Relaxed surfaces of PbI2 (R-3m)

Miller indices refer to the conventional cell with roughly a = 4.6 Å, c = 41.9 Å. A slab's termination, or an adsorbate's site, needn't be the most stable one. Unless it was free, the lattice is the bulk crystal's, which may come from another functional.

A (0001) slab (8 I and 4 Pb atoms), relaxed in r2SCAN+rVV10 with the first 6 atoms held:
12
Lattice="4.5599 0 0 -2.2799 3.949 0 0 0 39.3905" pbc="T T F"
I 0 0 14.28
Pb 0 2.633 16.161
I 2.28 1.316 18.042
I 0 2.633 21.348
Pb 0 0 23.23
I 2.28 1.316 25.112
I 0 0 7.21
Pb 2.28 1.316 9.092
I 0 2.633 10.973
I 0 2.633 28.418
Pb 2.28 1.316 30.299
I 0 0 32.181
